Relaxed surfaces of Cs8NaAu6 (R-3)

Miller indices refer to the conventional cell with roughly a = 10.1 Å, c = 21.9 Å. A slab's termination, or an adsorbate's site, needn't be the most stable one. Unless it was free, the lattice is the bulk crystal's, which may come from another functional.

A (0001) slab (12 Au, 16 Cs and 2 Na atoms), relaxed in PBEsol with the first 12 atoms held:
30
Lattice="9.9109 0 0 -4.9555 8.5831 0 0 0 28.4471" pbc="T T F"
Au 3.013 0.005 11.677
Au 8.4 2.607 11.677
Au 3.453 5.971 11.677
Cs 1.658 2.908 12.983
Cs -3.266 5.694 12.983
Cs 1.609 8.565 12.983
Cs 3.266 0.028 15.465
Cs 8.253 2.814 15.465
Cs 3.347 5.74 15.465
Au 1.511 3.115 16.77
Au -3.013 5.717 16.77
Au 1.502 8.334 16.77
Cs 3.292 0.002 8.15
Cs 8.263 2.849 8.15
Cs 3.312 5.731 8.15
Au 1.472 2.557 9.581
Au -3.477 6.03 9.581
Au 2.005 8.579 9.581
Cs 4.955 2.861 10.638
Cs 0 5.722 10.626
Na 0 0 10.7
Na 0 5.722 17.747
Cs 0 0 17.821
Cs 4.955 2.861 17.809
Au -1.472 3.165 18.866
Au 2.951 5.726 18.866
Au -1.479 8.275 18.866
Cs 1.648 2.873 20.297
Cs -3.292 5.72 20.297
Cs 1.644 8.574 20.297

A (12-32) slab (24 Au, 32 Cs and 4 Na atoms), relaxed in PBEsol with the first 27 atoms held:
60
Lattice="13.5605 0 0 -5.3904 14.6753 0 0 0 29.4976" pbc="T T F"
Au 1.508 8.817 11.677
Au 1.615 2.693 12.278
Cs 8.544 2.983 12.278
Cs 3.332 11.8 12.671
Cs 3.52 5.881 12.999
Au 10.772 0.055 13.216
Au 10.033 5.953 13.172
Cs 3.724 0.126 13.389
Cs -1.479 8.883 13.717
Cs 12.26 3.025 14.11
Au 5.628 3.315 14.11
Cs 7.002 11.863 14.409
Na 7.244 6.007 14.749
Au 0.346 11.866 14.711
Au 0.581 0.149 14.787
Cs 7.485 0.151 15.088
Au 8.859 8.7 15.388
Cs 2.227 8.99 15.388
Cs 2.405 3.132 15.78
Cs -2.797 11.889 16.109
Au 4.455 6.062 16.325
Au 3.716 11.96 16.282
Cs 10.968 6.133 16.498
Cs 11.155 0.215 16.827
Cs 5.943 9.032 17.22
Au -0.689 9.322 17.22
Au -0.581 3.198 17.82
Cs 0.434 14.167 7.991
Na 0.394 9.177 8.819
Au 7.76 2.291 8.98
Cs -4.118 11.627 8.983
Cs 9.072 5.772 9.32
Au 2.194 11.56 9.399
Cs 4.651 14.339 9.646
Cs 4.502 8.959 9.686
Au -2.529 14.546 10.112
Au -2.3 8.796 10.194
Cs 4.6 3.034 10.389
Cs -0.327 5.809 10.986
Au 6.617 11.849 11.003
Cs -0.62 11.706 11.279
Au 6.62 5.74 11.762
Na -5.295 14.647 11.781
Cs 8.23 8.778 12.063
Cs 6.398 3.247 17.422
Au 7.914 6.336 17.719
Na 0.729 11.978 17.684
Cs 1.299 6.12 18.601
Au 8.398 0.308 18.81
Cs 1.159 0.578 18.822
Cs 9.908 9.075 19.12
Au 3.474 3.223 19.276
Au -2.351 12.384 19.54
Cs 3.868 11.688 19.89
Cs 10.169 3.231 19.953
Cs 5.511 6.158 20.175
Au 5.57 14.578 20.159
Cs 5.29 0.318 20.382
Au 6.611 9.501 20.531
Cs 8.052 12.415 21.505

A (11-20) slab (36 Au, 48 Cs and 6 Na atoms), relaxed in PBEsol with the first 36 atoms held:
90
Lattice="13.5605 0 0 1.8532 18.4177 0 0 0 31.2464" pbc="T T F"
Cs 2.405 1.549 13.145
Na 7.244 4.604 13.145
Cs 12.082 7.66 13.145
Cs 3.332 10.758 13.145
Na 8.17 13.813 13.145
Cs 13.008 16.868 13.145
Au 4.455 4.124 14.648
Au 5.381 13.333 14.648
Au 8.859 6.923 14.656
Au 9.785 16.132 14.656
Cs 6.075 1.022 14.803
Cs 10.968 4.132 14.835
Cs 2.227 7.196 14.754
Cs 7.002 10.231 14.803
Cs 11.894 13.341 14.835
Cs 3.154 16.405 14.754
Au 12.98 0.923 15.088
Au 13.906 10.132 15.088
Au 7.825 3.682 16.158
Au 8.751 12.891 16.158
Cs 9.837 0.472 16.412
Cs 1.168 3.582 16.443
Cs 10.763 9.681 16.412
Cs 2.095 12.791 16.443
Cs 5.943 6.617 16.492
Cs 6.869 15.826 16.492
Au 2.789 0.481 16.599
Au 12.872 6.89 16.59
Au 3.716 9.69 16.599
Au 13.799 16.099 16.59
Na 0 0 18.101
Cs 4.838 3.055 18.101
Cs 9.649 6.154 18.101
Na 0.927 9.209 18.101
Cs 5.765 12.264 18.101
Cs 10.575 15.363 18.101
Cs 9.177 6.797 7.844
Cs 5.439 12.865 7.83
Na 13.021 0.803 8.16
Cs 14.032 15.088 9.266
Cs 5.382 18.22 9.288
Cs 9.54 11.979 9.536
Cs 8.426 2.508 9.571
Cs 13.213 5.69 9.55
Cs 4.547 8.942 9.586
Au 2.703 12.123 9.797
Au 11.201 8.741 9.858
Au 1.204 2.291 9.993
Au 12.784 18.211 9.968
Au 7.152 5.659 10.309
Au 7.214 14.348 10.311
Au 2.123 17.96 10.746
Cs 3.837 4.743 11.038
Cs 9.417 16.957 11.079
Au 9.802 5.278 11.33
Cs 13.383 11.007 11.263
Au 1.743 7.879 11.397
Au 6.452 11.797 11.372
Au 5.651 1.73 11.478
Au 11.377 14.058 11.539
Cs 8.308 8.474 11.648
Cs 4.195 14.591 11.576
Cs 11.984 2.315 11.788
Cs 9.747 11.499 19.458
Cs 13.422 5.34 19.598
Cs 5.828 17.64 19.67
Au 12.206 18.173 19.708
Au 6.427 5.934 19.849
Au 2.519 12.083 19.769
Au 1.718 2.016 19.874
Au 11.929 8.535 19.916
Cs 8.348 2.807 19.983
Cs 4.334 9.07 20.208
Cs 14.167 15.274 20.167
Au 7.9 14.271 20.5
Au 1.018 8.154 20.937
Au 2.809 17.883 20.936
Au 6.966 11.522 21.253
Au 10.799 14.02 21.278
Au 5.467 1.69 21.449
Au 10.53 5.072 21.388
Cs 12.191 1.834 21.71
Cs 3.624 4.871 21.661
Cs 8.517 8.123 21.696
Cs 13.305 11.306 21.675
Cs 4.641 14.011 21.958
Cs 9.551 17.143 21.981
Na 8.709 13.011 23.086
Cs 2.731 0.948 23.416
Cs 12.554 7.016 23.403

A (3-1-21) slab (24 Au, 32 Cs and 4 Na atoms), relaxed in PBEsol with the first 24 atoms held:
60
Lattice="9.2554 0 0 -2.5913 20.8365 0 0 0 30.1438" pbc="T T F"
Au 2.115 15.397 12.366
Cs 5.209 9.421 12.719
Au 2.218 11.738 13.026
Cs -0.719 17.823 13.07
Na 5.306 5.374 13.467
Cs -0.515 13.762 13.865
Au 5.804 19.847 13.909
Cs 5.404 1.327 14.216
Cs -0.425 9.753 14.54
Au 2.838 3.679 14.608
Au 5.906 16.188 14.568
Cs 2.983 18.093 14.875
Cs -0.268 5.761 15.269
Au -0.123 20.174 15.536
Au 6.064 7.665 15.575
Cs 3.14 14.101 15.604
Cs -0.097 1.69 15.928
Au 6.166 4.006 16.235
Cs 3.23 10.091 16.279
Na 6.664 18.479 16.676
Cs 3.434 6.031 17.074
Au 0.498 12.116 17.118
Cs 6.761 14.433 17.425
Au 0.6 8.457 17.777
Cs 3.149 1.236 8.669
Cs 6.679 9.998 8.659
Cs 0.803 16.901 9.207
Au 0.414 2.992 9.641
Cs 7.004 5.269 9.797
Au 4.524 7.604 9.982
Cs 1.786 9.681 10.082
Au -1.232 19.503 10.169
Cs 7.347 0.699 10.6
Na 0.827 13.219 10.628
Au 1.592 19.712 11.093
Au -1.025 8.285 11.322
Cs 4.807 17.66 11.316
Au 4.693 3.114 11.362
Cs 2.026 5.475 11.354
Au -1.183 11.153 11.521
Cs 5.059 13.514 11.763
Cs 1.799 1.181 12.47
Cs 3.508 1.836 17.674
Cs 6.912 10.339 18.381
Au 3.898 12.701 18.623
Cs 7.163 6.193 18.828
Au 3.74 15.568 18.822
Cs 0.689 18.378 18.79
Au -1.978 20.739 18.782
Au 1.123 4.142 19.05
Cs 7.215 2.318 19.544
Na 1.888 10.634 19.515
Au 3.947 4.351 19.974
Cs 0.929 14.173 20.062
Au -1.808 16.25 20.162
Cs 4.966 18.585 20.347
Au 4.893 0.025 20.503
Cs 1.912 6.953 20.937
Cs 2.158 1.781 21.475
Cs 5.292 13.856 21.485
